Relaxed structures: Pm-3m YbIn(100) on P4/nmm CuMnAs(001)

1 cell of YbIn(100) on 1 of CuMnAs(001), with [001] along [100]; the film is strained by +1.0% and +1.0% in the plane and −1.2% along its normal. The learned potential PET-MAD placed the film on the substrate, for up to three pairs of terminations. DFT then relaxed up to 6 Å on each side of the interface, with the rest of the substrate held and the rest of the film rigid, and the same atoms of each slab alone.

The interface (4 As, 4 Cu, 4 In, 4 Mn and 4 Yb atoms), relaxed in r2SCAN+rVV10:
20
Lattice="3.7767 0 0 0 3.7767 0 0 0 40.32" pbc="T T F"
As 0 0 7.204
Mn 1.888 1.888 7.679
Mn 0 0 9.688
As 1.888 1.888 10.163
Cu 1.888 0 11.818
Cu 0 1.888 11.818
As 0 0 13.47
Mn 1.888 1.888 13.964
Mn 0 3.776 15.97
As 1.888 1.887 16.437
Cu 0 1.887 18.042
Cu 1.888 3.776 18.042
In 0 3.776 19.909
Yb 1.888 1.888 21.641
In 0 0 23.597
Yb 1.888 1.888 25.519
In 0 0 27.367
Yb 1.888 1.886 29.294
In 0.001 0 31.28
Yb 1.89 1.887 33.117

The slab of P4/nmm CuMnAs(001) alone (4 As, 4 Cu and 4 Mn atoms), relaxed in r2SCAN+rVV10:
12
Lattice="3.7767 0 0 0 3.7767 0 0 0 24" pbc="T T F"
As 0 0 6.559
Mn 1.888 1.888 7.033
Mn 0 0 9.043
As 1.888 1.888 9.517
Cu 1.888 0 11.172
Cu 0 1.888 11.172
As 0 0 12.84
Mn 1.888 1.888 13.301
Mn 3.775 0 15.357
As 1.887 1.888 15.769
Cu 1.887 0 17.307
Cu 3.775 1.888 17.307

The strained slab of Pm-3m YbIn(100) alone (4 In and 4 Yb atoms), relaxed in r2SCAN+rVV10:
8
Lattice="3.7767 0 0 0 3.7767 0 0 0 26.88" pbc="T T F"
In 0 0.001 6.86
Yb 1.889 1.889 8.576
In 0 0.001 10.505
Yb 1.889 1.89 12.484
In 0 0.001 14.332
Yb 1.889 1.887 16.258
In 0.002 0.002 18.245
Yb 1.891 1.888 20.082

The interface (4 As, 4 Cu, 4 In, 4 Mn and 4 Yb atoms), relaxed in r2SCAN+rVV10:
20
Lattice="3.7767 0 0 0 3.7767 0 0 0 40.32" pbc="T T F"
As 0 0 6.862
Mn 1.888 1.888 7.337
Mn 0 0 9.346
As 1.888 1.888 9.821
Cu 1.888 0 11.476
Cu 0 1.888 11.476
As 0 0 13.142
Mn 1.888 1.888 13.618
Mn 3.776 0 15.638
As 1.888 1.888 16.098
Cu 1.888 0 17.728
Cu 0 1.888 17.728
Yb 1.893 1.891 20.064
In 0.007 0.003 22.062
Yb 1.897 1.891 24
In 0.01 0.002 25.933
Yb 1.899 1.891 27.781
In 0.013 0.002 29.756
Yb 1.903 1.89 31.622
In 0.013 0.001 33.463

The interface (4 As, 4 Cu, 4 In, 4 Mn and 4 Yb atoms), relaxed in r2SCAN+rVV10:
20
Lattice="3.7767 0 0 0 3.7767 0 0 0 40.32" pbc="T T F"
Cu 1.888 0 6.857
Cu 0 1.888 6.857
As 0 0 8.512
Mn 1.888 1.888 8.987
Mn 0 0 10.996
As 1.888 1.888 11.471
Cu 1.888 0.001 13.128
Cu 0 1.889 13.131
As 3.776 0.002 14.751
Mn 1.888 1.89 15.305
Mn 3.775 0.006 17.232
As 1.886 1.895 17.816
Yb 1.881 0.012 20.077
In 3.767 1.906 22.019
Yb 1.877 0.02 23.998
In 3.765 1.911 25.955
Yb 1.877 0.022 27.803
In 3.767 1.91 29.779
Yb 1.881 0.022 31.645
In 3.768 1.909 33.486

The slab of P4/nmm CuMnAs(001) alone (4 As, 4 Cu and 4 Mn atoms), relaxed in r2SCAN+rVV10:
12
Lattice="3.7767 0 0 0 3.7767 0 0 0 24" pbc="T T F"
Cu 1.888 0 6.559
Cu 0 1.888 6.559
As 0 0 8.214
Mn 1.888 1.888 8.688
Mn 0 0 10.698
As 1.888 1.888 11.172
Cu 1.887 0 12.814
Cu 3.776 1.888 12.814
As 3.774 0 14.452
Mn 1.885 1.888 14.973
Mn 3.769 3.776 17.079
As 1.881 1.888 17.445

The strained slab of Pm-3m YbIn(100) alone (4 In and 4 Yb atoms), relaxed in r2SCAN+rVV10:
8
Lattice="3.7767 0 0 0 3.7767 0 0 0 26.88" pbc="T T F"
Yb 1.91 1.888 6.791
In 0.021 0 8.628
Yb 1.907 1.888 10.621
In 0.014 0.002 12.558
Yb 1.903 1.891 14.406
In 0.017 0.002 16.381
Yb 1.908 1.89 18.248
In 0.017 0.001 20.089
